Relaxed structures from a DFT study of interstitial H in amorphous InGaZnO4

They can include metastable forms and reference structures, such as a clean host or a free molecule. Learned potentials proposed many of the starting structures, and made any amorphous part.

A periodic cell (Ga24HIn24O96Zn24, charge +1), relaxed in HSE06:
169
Lattice="12.9211 0 0 0 12.9211 0 0 0 12.9211" pbc="T T T"
Zn 12.057 5.18 0.095
Ga 8.987 6.834 0.105
O 3.701 12.239 0.075
O 8.373 3.67 0.247
O 9.052 11.517 0.203
In 3.746 4.645 0.439
O 3.023 6.713 0.379
Ga 9.97 0.103 0.564
O 11.601 9.779 0.846
O 5.936 7.77 0.951
O 1.348 11.208 0.969
O 5.868 4.773 1.085
Ga 4.063 8.196 1.056
O 6.478 1.514 1.165
In 7.016 9.645 1.157
O 3.522 2.371 1.342
O 0.562 2.412 1.441
In 12.178 7.894 1.422
O 9.603 1.646 1.491
Ga 12.545 11.155 1.532
O 11.495 12.701 1.534
Ga 7.946 2.503 1.648
O 0.081 5.957 1.561
O 8.395 6.298 1.759
Ga 6.567 6.25 1.928
In 11.5 2.565 2.018
O 4.41 9.816 1.965
In 3.112 11.453 2.033
Zn 1.792 6.68 2.185
Ga 2.03 3.047 2.279
O 2.752 4.756 2.267
Zn 4.955 1.416 2.416
O 0.947 8.508 2.586
O 11.081 4.405 2.817
O 3.766 7.344 2.806
O 7.241 10.746 2.77
H 8.899 10.842 2.922
Zn 9.772 5.772 3.04
O 10.804 7.556 3.049
O 3.806 0.031 3.2
O 9.812 10.63 3.228
O 8.074 3.121 3.346
O 12.532 11.011 3.377
Zn 12.585 5.255 3.635
In 10.987 12.458 3.738
O 4.893 2.796 3.753
O 6.364 5.981 3.765
O 11.472 1.671 3.921
Zn 3.435 5.755 3.908
Ga 9.975 8.896 3.919
In 3.872 9.073 3.954
Ga 0.732 9.712 3.956
O 2.412 10.593 3.981
O 8.996 0.348 4.063
O 1.82 2.784 4.083
O 8.111 8.368 4.112
O 1.311 6.072 4.232
In 6.47 3.94 4.311
Ga 7.091 9.888 4.346
Zn 9.534 2.232 4.36
Ga 3.473 2.954 4.914
O 9.013 5.574 4.855
Ga 7.653 6.776 4.927
O 5.438 9.753 5.092
In 2.917 12.637 5.05
O 0.944 0.218 5.153
In 0.113 2.301 5.263
Ga 7.826 12.765 5.299
O 3.866 4.695 5.415
O 12.143 4.317 5.492
O 3.138 7.919 5.518
O 0.319 8.741 5.54
O 6.08 0.202 5.55
Ga 1.423 7.278 5.574
O 10.375 9.335 5.627
O 7.751 10.897 5.754
O 11.22 12.256 5.792
O 3.593 1.539 6.069
O 9.605 2.802 6.202
O 6.431 3.539 6.297
In 10.204 4.794 6.433
O 6.915 6.892 6.568
In 9.757 11.093 6.582
Ga 12.834 12.579 6.58
In 5.517 11.276 6.654
O 3.461 11.537 6.723
In 5.739 1.698 7.001
In 11.713 8.587 7.031
O 8.661 12.914 7.001
O 1.71 3.567 7.051
Zn 0.185 4.809 7.114
O 10.643 6.816 7.144
Zn 3.969 8.402 7.135
O 12.848 1.429 7.182
In 3.112 5.106 7.303
O 1.311 6.454 7.264
Zn 6.732 5.12 7.388
Ga 9.112 1.705 7.536
O 0.351 11.173 7.639
Zn 2.408 1.895 7.707
O 4.263 6.676 7.948
Zn 6.791 8.241 7.876
O 5.456 9.573 7.981
O 8.706 5.105 8.071
O 10.667 10.161 8.162
Zn 2.194 11.09 8.17
O 5.804 12.617 8.247
O 11.647 4.259 8.307
O 7.529 2.001 8.498
O 4.395 2.078 8.523
Ga 9.355 6.799 8.489
Zn 12.053 2.345 8.65
O 2.87 9.223 8.654
O 10.307 1.512 8.89
Zn 1.585 7.726 8.869
O 8.37 8.306 8.91
O 2.206 0.378 8.955
O 12.704 8.45 9.019
Zn 7.4 0.122 9.242
O 6.099 4.85 9.178
O 3.172 4.43 9.351
In 4.248 0.195 9.539
Zn 7.921 3.781 9.532
In 12.328 10.555 9.498
Ga 4.456 9.528 9.62
Zn 9.371 9.818 9.579
O 8.921 11.848 9.919
Ga 11.053 4.824 9.954
In 4.477 6.231 9.959
O 10.371 6.533 9.991
In 4.921 3.334 10.086
O 11.972 12.571 10.082
Ga 10.263 0.246 10.182
Ga 0.803 0.352 10.214
O 0.366 2.376 10.201
O 1.237 11.203 10.3
O 2.34 6.745 10.404
O 5.323 8.105 10.4
O 4.103 11.155 10.393
In 1.452 4.31 10.456
O 9.667 3.796 10.56
In 11.78 7.678 10.943
O 10.821 9.598 10.88
O 12.575 5.247 10.982
O 6.543 12.834 11.11
O 4.409 1.549 11.201
O 6.785 3.114 11.179
O 4.865 4.936 11.608
Zn 7.892 11.564 11.633
Zn 6.724 8.04 11.726
O 9.893 1.048 11.826
O 7.606 6.24 11.91
O 1.181 0.578 12.007
Ga 2.093 7.631 11.986
In 2.227 10.95 12.023
Zn 5.206 11.572 11.997
Zn 6.284 1.498 12.171
Ga 9.746 2.926 12.158
O 2.178 3.542 12.227
O 6.509 10.181 12.158
Ga 6.798 4.608 12.336
O 0.364 8.033 12.27
Zn 0.264 2.368 12.355
O 3.164 9.108 12.41
In 2.944 1.372 12.612
Zn 10.064 9.884 12.697
O 10.804 6.79 12.816
O 11.444 3.293 12.853
O 8.526 8.644 12.909

A periodic cell (Ga24HIn24O96Zn24, charge +1), relaxed in r2SCAN:
169
Lattice="12.9211 0 0 0 12.9211 0 0 0 12.9211" pbc="T T T"
Zn 12.054 5.194 0.061
Ga 8.965 6.803 0.088
O 9.126 11.485 0.124
O 3.653 12.24 0.083
O 8.361 3.689 0.243
Ga 10.018 0.113 0.537
In 3.721 4.65 0.478
O 2.937 6.684 0.455
O 5.835 7.766 0.91
O 1.245 11.138 0.907
O 11.409 9.688 0.988
O 6.469 1.475 1.149
O 5.859 4.743 1.109
Ga 4.021 8.204 1.08
In 7.879 10.052 1.224
O 3.502 2.415 1.348
O 9.625 1.66 1.434
O 0.546 2.531 1.471
In 12.115 7.797 1.455
Ga 12.469 11.05 1.517
O 11.49 12.646 1.55
Ga 7.935 2.479 1.601
O 0.053 5.873 1.589
O 8.295 6.384 1.781
Ga 6.46 6.309 1.898
In 11.481 2.699 2.021
O 4.145 9.876 1.984
In 2.917 11.554 2.043
Ga 2.027 3.118 2.33
H 5.523 10.376 2.334
Zn 4.942 1.481 2.411
O 2.851 4.787 2.393
Zn 1.768 6.599 2.366
O 0.86 8.495 2.603
O 6.454 10.671 2.611
O 3.712 7.414 2.833
O 10.862 4.415 2.945
O 8.948 10.117 3.023
Zn 9.496 5.708 3.123
O 3.759 0.101 3.166
O 10.762 7.347 3.157
O 8.134 3.051 3.302
O 12.351 10.919 3.375
Zn 12.337 5.399 3.684
O 4.988 2.848 3.769
Zn 3.92 5.794 3.85
O 6.094 5.968 3.761
In 11.168 12.606 3.777
O 11.538 1.769 3.924
Ga 9.818 8.722 3.876
O 9.099 0.286 3.995
In 3.769 9.165 3.996
Ga 0.637 9.688 3.981
O 2.268 10.666 4.003
O 1.892 2.738 4.111
O 1.103 6.077 4.244
Ga 7.207 9.876 4.152
Zn 9.598 2.219 4.313
O 7.993 8.198 4.32
In 6.65 3.925 4.366
Ga 3.549 3.013 4.907
O 8.549 5.397 4.932
O 5.512 9.598 5.048
In 2.885 12.75 5.027
O 0.876 0.249 5.118
Ga 7.289 6.754 5.092
Ga 7.857 12.789 5.218
In 0.187 2.408 5.34
O 3.842 4.759 5.449
O 10.455 9.392 5.443
O 6.102 0.211 5.463
O 12.018 4.335 5.518
O 3.19 7.864 5.525
Ga 1.463 7.235 5.562
O 0.403 8.757 5.597
O 7.744 10.915 5.611
O 11.216 12.305 5.823
O 3.592 1.592 6.089
O 9.47 2.766 6.153
O 6.353 3.518 6.337
In 10.075 4.748 6.412
In 9.741 11.062 6.491
In 5.61 11.188 6.559
O 3.544 11.526 6.561
Ga 12.835 12.621 6.612
O 6.459 6.943 6.726
Zn 4.648 8.002 6.749
In 11.705 8.55 6.946
In 5.705 1.63 6.985
O 1.591 3.542 6.998
O 10.546 6.806 7.006
O 8.63 12.885 6.963
Zn 0.063 4.855 7.125
O 12.813 1.444 7.217
O 1.234 6.413 7.245
In 3.017 5.085 7.311
Zn 6.64 5.063 7.423
Ga 9.065 1.672 7.522
O 0.44 11.165 7.561
Zn 2.272 10.772 7.732
Zn 2.408 1.964 7.787
O 5.425 9.52 7.929
O 8.597 5.142 8.045
O 3.913 6.791 8.088
O 10.731 10.156 8.056
O 5.777 12.551 8.196
O 11.531 4.258 8.286
Ga 9.358 6.804 8.438
O 4.404 2.029 8.546
O 7.49 1.986 8.501
Zn 6.656 8.117 8.478
Zn 12.034 2.355 8.687
Zn 1.729 7.661 8.776
O 8.46 8.359 8.815
O 2.733 9.301 8.849
O 10.255 1.561 8.884
O 12.762 8.39 8.933
O 2.182 0.49 9.034
Zn 7.345 0.11 9.224
O 6.026 4.896 9.212
O 3.137 4.36 9.316
In 12.449 10.522 9.403
In 4.208 0.126 9.548
Zn 7.877 3.756 9.54
Ga 4.402 9.533 9.539
Zn 9.442 9.858 9.488
O 10.344 6.536 9.947
O 8.931 11.826 9.861
O 11.963 12.582 9.916
Ga 11.001 4.81 9.955
In 4.434 6.236 10.018
Ga 10.266 0.241 10.124
In 4.877 3.31 10.102
O 0.293 2.488 10.236
Ga 0.788 0.314 10.268
O 5.49 8.128 10.265
O 1.157 11.288 10.441
In 1.43 4.373 10.468
O 2.269 6.648 10.463
O 4.177 11.115 10.479
O 9.606 3.802 10.562
O 10.934 9.579 10.739
In 11.873 7.607 10.835
O 12.521 5.325 10.96
O 6.548 12.82 11.088
O 4.399 1.525 11.228
O 6.765 3.115 11.177
Zn 7.897 11.518 11.523
O 4.829 4.933 11.629
O 9.917 1.025 11.792
O 7.545 6.268 11.93
Ga 2.037 7.571 12.04
Zn 6.616 8.173 11.99
In 2.299 10.847 12.001
O 1.076 0.672 12.064
Zn 5.239 11.535 12.125
Zn 6.251 1.477 12.153
Ga 9.72 2.911 12.152
O 2.154 3.583 12.241
Ga 6.766 4.623 12.341
O 0.322 8.072 12.299
O 3.216 9.01 12.348
Zn 0.242 2.449 12.357
O 6.624 10.247 12.369
Zn 10.232 9.806 12.471
In 2.898 1.391 12.618
O 11.409 3.33 12.843
O 10.786 6.75 12.814
O 8.653 8.638 12.791

A periodic cell (Ga24HIn24O96Zn24, charge +1), relaxed in HSE06:
169
Lattice="12.9211 0 0 0 12.9211 0 0 0 12.9211" pbc="T T T"
Zn 12.047 5.211 0.057
Ga 8.957 6.813 0.096
O 9.133 11.493 0.129
O 3.651 12.228 0.079
O 8.349 3.662 0.234
Ga 10.028 0.118 0.541
In 3.707 4.665 0.463
O 2.932 6.691 0.461
O 5.812 7.748 0.912
O 1.254 11.159 0.925
O 11.44 9.691 0.967
O 5.838 4.748 1.086
Ga 4.009 8.202 1.1
O 6.471 1.476 1.152
In 7.888 10.072 1.221
O 3.483 2.39 1.348
O 9.633 1.659 1.444
O 0.532 2.547 1.477
In 12.1 7.801 1.461
Ga 12.478 11.051 1.527
Ga 7.94 2.469 1.605
O 0.033 5.887 1.597
O 11.488 12.637 1.553
O 8.285 6.361 1.774
Ga 6.454 6.297 1.889
In 11.478 2.714 2.025
O 4.145 9.871 1.998
In 2.93 11.545 2.049
Ga 2.025 3.108 2.325
H 5.53 10.368 2.328
Zn 4.936 1.487 2.413
O 2.844 4.778 2.372
Zn 1.751 6.607 2.372
O 0.831 8.498 2.606
O 6.457 10.662 2.593
O 3.694 7.42 2.854
O 10.861 4.412 2.954
O 8.938 10.113 3.021
Zn 9.495 5.709 3.124
O 10.739 7.361 3.143
O 3.761 0.087 3.171
O 8.12 3.042 3.307
O 12.352 10.928 3.377
Zn 12.339 5.404 3.69
O 4.972 2.862 3.769
Zn 3.909 5.767 3.828
O 6.098 5.944 3.752
In 11.172 12.618 3.767
O 11.546 1.77 3.918
Ga 9.793 8.718 3.877
O 9.113 0.288 4.009
In 3.772 9.174 4.006
Ga 0.632 9.692 3.981
O 2.265 10.655 3.996
O 1.884 2.748 4.111
Ga 7.203 9.889 4.148
Zn 9.602 2.223 4.321
O 1.104 6.094 4.253
O 7.967 8.2 4.306
In 6.641 3.913 4.364
Ga 3.539 3.02 4.913
O 8.556 5.408 4.938
O 5.51 9.642 5.031
In 2.895 12.767 5.023
O 0.902 0.265 5.136
Ga 7.284 6.748 5.079
Ga 7.877 12.786 5.233
In 0.185 2.408 5.339
O 6.132 0.224 5.494
O 12.01 4.332 5.52
O 3.812 4.764 5.454
O 3.172 7.92 5.549
O 10.426 9.361 5.454
Ga 1.466 7.249 5.569
O 0.385 8.759 5.598
O 7.756 10.919 5.607
O 11.243 12.259 5.791
O 3.604 1.6 6.089
O 9.47 2.769 6.164
O 6.344 3.525 6.329
In 10.072 4.746 6.418
In 9.76 11.053 6.472
O 3.552 11.531 6.531
In 5.61 11.199 6.554
Ga 12.838 12.625 6.603
O 6.462 6.947 6.711
Zn 4.637 7.987 6.763
In 11.694 8.543 6.942
In 5.717 1.642 6.992
O 1.586 3.532 7.005
O 10.562 6.796 7.021
O 8.674 12.873 6.958
Zn 0.059 4.853 7.118
O 12.759 1.447 7.188
O 1.238 6.412 7.242
In 2.998 5.075 7.316
Zn 6.641 5.071 7.424
Ga 9.085 1.66 7.526
O 0.457 11.192 7.575
Zn 2.275 10.729 7.66
Zn 2.438 1.973 7.801
O 5.434 9.523 7.915
O 8.602 5.147 8.045
O 10.744 10.159 8.041
O 3.934 6.747 8.08
O 5.769 12.545 8.201
O 11.537 4.257 8.293
Ga 9.371 6.797 8.447
O 7.503 1.972 8.487
Zn 6.674 8.136 8.457
O 4.426 2.026 8.552
Zn 12.037 2.352 8.688
Zn 1.719 7.658 8.787
O 8.474 8.349 8.822
O 2.753 9.284 8.799
O 10.255 1.556 8.9
O 12.759 8.4 8.931
O 2.193 0.512 9.062
Zn 7.338 0.104 9.228
O 6.02 4.883 9.209
O 3.115 4.341 9.316
In 12.46 10.525 9.395
In 4.209 0.127 9.55
Zn 7.878 3.747 9.541
Ga 4.405 9.536 9.517
Zn 9.462 9.861 9.475
O 10.367 6.533 9.946
O 8.936 11.829 9.873
O 11.972 12.577 9.919
Ga 11.014 4.807 9.96
In 4.44 6.236 10.009
Ga 10.276 0.236 10.133
In 4.866 3.317 10.103
O 0.287 2.495 10.246
Ga 0.797 0.296 10.277
O 5.479 8.13 10.252
In 1.428 4.349 10.48
O 2.294 6.663 10.462
O 4.175 11.112 10.457
O 1.148 11.276 10.468
O 9.615 3.806 10.567
O 10.943 9.581 10.734
In 11.874 7.617 10.829
O 12.535 5.318 10.959
O 6.545 12.825 11.095
O 4.393 1.528 11.223
O 6.748 3.127 11.174
Zn 7.899 11.537 11.537
O 4.812 4.938 11.616
O 9.932 1.026 11.8
O 7.54 6.272 11.943
Ga 2.041 7.571 12.04
Zn 6.598 8.178 12.001
In 2.287 10.85 12.024
O 1.092 0.68 12.062
Zn 5.234 11.52 12.101
Zn 6.248 1.488 12.153
Ga 9.727 2.914 12.153
O 2.162 3.584 12.247
Ga 6.761 4.626 12.338
O 0.32 8.04 12.285
Zn 0.237 2.441 12.366
O 3.192 9.02 12.373
O 6.634 10.248 12.371
Zn 10.238 9.801 12.472
In 2.907 1.383 12.612
O 10.774 6.759 12.815
O 8.656 8.646 12.817
O 11.403 3.339 12.854

A periodic cell (Ga24HIn24O96Zn24, charge +1), relaxed in r2SCAN:
169
Lattice="12.9211 0 0 0 12.9211 0 0 0 12.9211" pbc="T T T"
Zn 12.079 5.163 0.086
Ga 8.995 6.82 0.093
O 3.694 12.277 0.11
O 9.091 11.471 0.175
O 8.407 3.689 0.252
O 3.009 6.734 0.414
In 3.753 4.674 0.459
Ga 9.991 0.092 0.559
O 5.911 7.803 0.941
O 11.489 9.736 0.935
O 1.31 11.192 0.927
O 5.892 4.755 1.096
Ga 4.072 8.222 1.063
O 6.493 1.484 1.161
O 3.559 2.434 1.348
In 7.705 9.986 1.287
O 0.619 2.444 1.44
In 12.197 7.814 1.433
O 9.643 1.645 1.457
O 0.142 5.904 1.537
Ga 12.542 11.114 1.51
O 11.504 12.667 1.548
Ga 7.964 2.481 1.607
O 8.355 6.365 1.781
Ga 6.513 6.309 1.883
In 11.547 2.603 1.997
O 4.14 9.82 1.988
H 10.306 9.939 2.029
In 3.033 11.532 2.063
Ga 2.065 3.109 2.316
Zn 4.968 1.448 2.429
O 2.867 4.788 2.361
Zn 1.828 6.609 2.376
O 0.913 8.509 2.614
O 9.519 9.932 2.633
O 10.999 4.39 2.811
O 3.777 7.354 2.84
O 6.783 10.806 2.841
Zn 9.59 5.609 3.044
O 3.741 0.127 3.211
O 10.879 7.271 3.188
O 8.167 3.045 3.314
O 12.381 10.919 3.358
Zn 12.376 5.422 3.654
O 6.193 5.95 3.738
O 5.001 2.83 3.771
Zn 3.964 5.755 3.849
In 11.205 12.592 3.808
O 11.549 1.754 3.934
Ga 9.893 8.624 3.913
O 9.119 0.226 4.01
In 3.8 9.127 3.966
Ga 0.678 9.705 3.994
O 2.308 10.669 4.035
O 1.898 2.76 4.102
O 1.144 6.065 4.245
O 8.014 8.289 4.181
Zn 9.595 2.164 4.332
Ga 7.002 9.846 4.322
In 6.654 3.911 4.354
O 8.723 5.409 4.849
Ga 3.556 2.984 4.91
Ga 7.455 6.744 4.97
O 0.87 0.238 5.106
In 2.878 12.675 5.077
O 5.391 9.645 5.196
Ga 7.825 12.714 5.181
In 0.206 2.409 5.33
O 3.907 4.728 5.433
O 6.087 0.186 5.476
O 12.07 4.35 5.514
O 3.104 7.943 5.542
O 10.402 9.398 5.465
Ga 1.412 7.25 5.556
O 0.316 8.743 5.57
O 7.737 10.862 5.704
O 11.227 12.3 5.852
O 3.61 1.565 6.085
O 9.563 2.76 6.158
O 6.449 3.497 6.331
In 10.133 4.759 6.415
In 9.727 11.089 6.527
O 6.799 6.85 6.636
In 5.534 11.262 6.645
Ga 12.853 12.621 6.619
O 3.466 11.559 6.737
O 8.617 12.904 6.93
In 5.738 1.645 6.99
O 1.678 3.581 6.997
O 10.529 6.827 7.035
In 11.67 8.569 6.965
Zn 0.147 4.855 7.117
Zn 3.944 8.495 7.135
O 12.91 1.454 7.231
In 3.104 5.153 7.288
O 1.295 6.456 7.277
Zn 6.708 5.066 7.414
Ga 9.096 1.67 7.509
O 0.401 11.185 7.615
Zn 2.443 1.954 7.751
O 4.199 6.767 7.998
Zn 6.679 8.197 7.961
O 5.434 9.612 8.046
O 8.686 5.076 8.072
O 10.676 10.148 8.089
Zn 2.233 11.142 8.216
O 5.824 12.624 8.227
O 11.612 4.267 8.291
O 7.546 1.99 8.518
O 4.414 2.067 8.544
Ga 9.307 6.797 8.451
Zn 12.058 2.368 8.669
O 2.863 9.26 8.72
O 10.324 1.486 8.843
O 8.357 8.328 8.828
Zn 1.619 7.731 8.856
O 2.241 0.404 8.973
O 12.713 8.417 8.969
Zn 7.408 0.129 9.247
O 6.1 4.873 9.206
O 3.181 4.432 9.31
In 12.371 10.541 9.435
Zn 7.915 3.754 9.543
Zn 9.371 9.803 9.505
In 4.299 0.188 9.598
Ga 4.452 9.535 9.699
Ga 11.014 4.827 9.936
O 8.941 11.823 9.889
In 4.505 6.27 9.988
O 10.335 6.544 9.951
In 4.912 3.348 10.098
O 11.99 12.56 10.071
Ga 10.281 0.236 10.153
Ga 0.818 0.371 10.213
O 0.373 2.418 10.203
O 1.266 11.227 10.272
O 2.29 6.703 10.432
O 5.396 8.136 10.444
In 1.468 4.411 10.452
O 4.151 11.169 10.498
O 9.663 3.766 10.551
O 10.879 9.572 10.764
In 11.84 7.61 10.884
O 12.54 5.31 10.957
O 6.536 12.831 11.09
O 4.419 1.578 11.24
O 6.8 3.114 11.189
O 4.862 4.95 11.616
Zn 7.892 11.532 11.558
O 9.894 1.016 11.81
O 7.59 6.262 11.934
O 1.172 0.598 12.015
Ga 2.077 7.631 12.019
Zn 6.642 8.153 11.973
In 2.277 10.949 11.997
Zn 6.277 1.49 12.168
Ga 9.759 2.906 12.157
O 2.165 3.59 12.224
Zn 5.242 11.535 12.165
Zn 0.307 2.42 12.327
Ga 6.806 4.622 12.338
O 0.346 8.096 12.286
O 3.204 9.095 12.311
O 6.613 10.25 12.358
Zn 10.169 9.844 12.493
In 2.936 1.401 12.645
O 11.47 3.288 12.825
O 10.822 6.762 12.823
O 8.637 8.649 12.841

A periodic cell (Ga24HIn24O96Zn24, charge +1), relaxed in HSE06:
169
Lattice="12.9211 0 0 0 12.9211 0 0 0 12.9211" pbc="T T T"
Zn 12.07 5.181 0.075
Ga 8.986 6.833 0.1
O 3.69 12.262 0.103
O 8.394 3.659 0.24
O 9.113 11.481 0.168
In 3.737 4.684 0.447
O 2.992 6.731 0.427
Ga 10.01 0.101 0.556
O 5.875 7.771 0.941
O 11.502 9.734 0.944
O 1.317 11.208 0.933
O 5.872 4.75 1.073
Ga 4.053 8.213 1.088
O 6.492 1.483 1.161
O 3.535 2.405 1.349
In 7.745 10.031 1.282
In 12.186 7.813 1.437
O 9.649 1.64 1.468
O 0.597 2.465 1.453
O 0.117 5.912 1.546
Ga 12.553 11.109 1.519
O 11.506 12.654 1.547
Ga 7.967 2.468 1.609
O 8.342 6.346 1.772
Ga 6.505 6.291 1.872
In 11.537 2.624 2.002
O 4.133 9.811 2.009
H 10.327 9.939 2.045
In 3.038 11.519 2.063
Ga 2.061 3.098 2.315
O 2.861 4.775 2.344
Zn 4.958 1.447 2.43
Zn 1.809 6.609 2.377
O 0.884 8.514 2.617
O 9.54 9.94 2.64
O 10.987 4.385 2.831
O 6.81 10.81 2.831
O 3.753 7.358 2.861
Zn 9.586 5.618 3.045
O 3.749 0.099 3.213
O 10.862 7.281 3.176
O 8.146 3.039 3.316
O 12.393 10.938 3.362
Zn 12.37 5.428 3.658
O 6.197 5.922 3.726
O 4.975 2.836 3.77
Zn 3.936 5.737 3.842
In 11.196 12.599 3.787
O 11.551 1.749 3.925
Ga 9.877 8.62 3.914
O 9.125 0.23 4.023
In 3.795 9.132 3.978
Ga 0.672 9.709 3.996
O 2.304 10.661 4.032
O 1.887 2.765 4.103
O 1.138 6.077 4.249
O 7.999 8.291 4.175
Zn 9.594 2.171 4.335
In 6.631 3.89 4.346
Ga 7.004 9.859 4.315
Ga 3.539 2.987 4.919
O 8.74 5.431 4.858
Ga 7.447 6.734 4.95
O 0.896 0.253 5.124
In 2.884 12.682 5.069
O 5.391 9.682 5.178
Ga 7.848 12.709 5.204
In 0.196 2.405 5.322
O 3.873 4.728 5.443
O 6.119 0.194 5.512
O 12.06 4.339 5.516
O 3.092 7.967 5.548
O 10.383 9.357 5.481
Ga 1.412 7.258 5.559
O 0.307 8.743 5.572
O 7.756 10.859 5.698
O 11.252 12.246 5.81
O 3.623 1.568 6.085
O 9.552 2.763 6.165
O 6.432 3.507 6.319
In 10.128 4.756 6.414
In 9.752 11.071 6.508
O 6.767 6.861 6.604
In 5.529 11.274 6.642
Ga 12.85 12.624 6.606
O 3.477 11.574 6.716
O 8.665 12.886 6.932
In 5.749 1.657 6.998
O 1.671 3.565 7.009
In 11.673 8.559 6.968
Zn 0.137 4.847 7.11
O 10.565 6.809 7.051
Zn 3.963 8.466 7.139
O 12.841 1.457 7.195
In 3.077 5.14 7.298
O 1.287 6.451 7.268
Zn 6.7 5.082 7.407
Ga 9.115 1.657 7.511
O 0.412 11.218 7.632
Zn 2.477 1.955 7.759
Zn 6.751 8.24 7.898
O 4.159 6.744 8.01
O 5.453 9.603 8.024
O 8.681 5.093 8.062
O 10.704 10.153 8.075
Zn 2.246 11.138 8.187
O 5.818 12.616 8.235
O 11.612 4.264 8.3
O 7.554 1.98 8.498
Ga 9.336 6.791 8.453
O 4.436 2.064 8.55
Zn 12.061 2.364 8.67
O 2.877 9.268 8.705
O 8.4 8.334 8.8
O 10.318 1.492 8.865
Zn 1.633 7.728 8.856
O 2.253 0.406 8.987
O 12.725 8.428 8.971
Zn 7.403 0.125 9.247
O 6.082 4.872 9.195
O 3.157 4.414 9.314
In 12.391 10.546 9.431
Zn 7.912 3.753 9.533
Zn 9.403 9.817 9.492
In 4.303 0.19 9.601
Ga 4.467 9.537 9.673
Ga 11.026 4.825 9.941
O 8.948 11.829 9.899
In 4.501 6.276 9.987
O 10.359 6.543 9.951
In 4.9 3.359 10.097
O 11.997 12.558 10.065
Ga 10.292 0.233 10.159
Ga 0.827 0.36 10.225
O 0.378 2.412 10.203
O 1.261 11.232 10.306
O 2.302 6.712 10.437
In 1.465 4.382 10.463
O 5.368 8.14 10.46
O 4.164 11.165 10.479
O 9.663 3.779 10.554
O 10.896 9.576 10.762
In 11.846 7.62 10.875
O 12.552 5.296 10.954
O 6.54 12.842 11.097
O 4.413 1.581 11.232
O 6.782 3.131 11.178
O 4.842 4.955 11.604
Zn 7.897 11.555 11.569
O 9.912 1.021 11.814
O 7.583 6.268 11.947
O 1.179 0.616 12.019
Ga 2.075 7.625 12.023
Zn 6.612 8.163 11.999
In 2.279 10.938 12.011
Zn 5.244 11.527 12.147
Zn 6.276 1.508 12.165
Ga 9.763 2.912 12.151
O 2.168 3.588 12.232
Zn 0.303 2.415 12.344
Ga 6.8 4.627 12.332
O 0.339 8.066 12.28
O 3.177 9.094 12.347
O 6.63 10.26 12.372
Zn 10.189 9.835 12.498
In 2.946 1.388 12.638
O 11.462 3.297 12.832
O 10.809 6.773 12.818
O 8.643 8.662 12.868
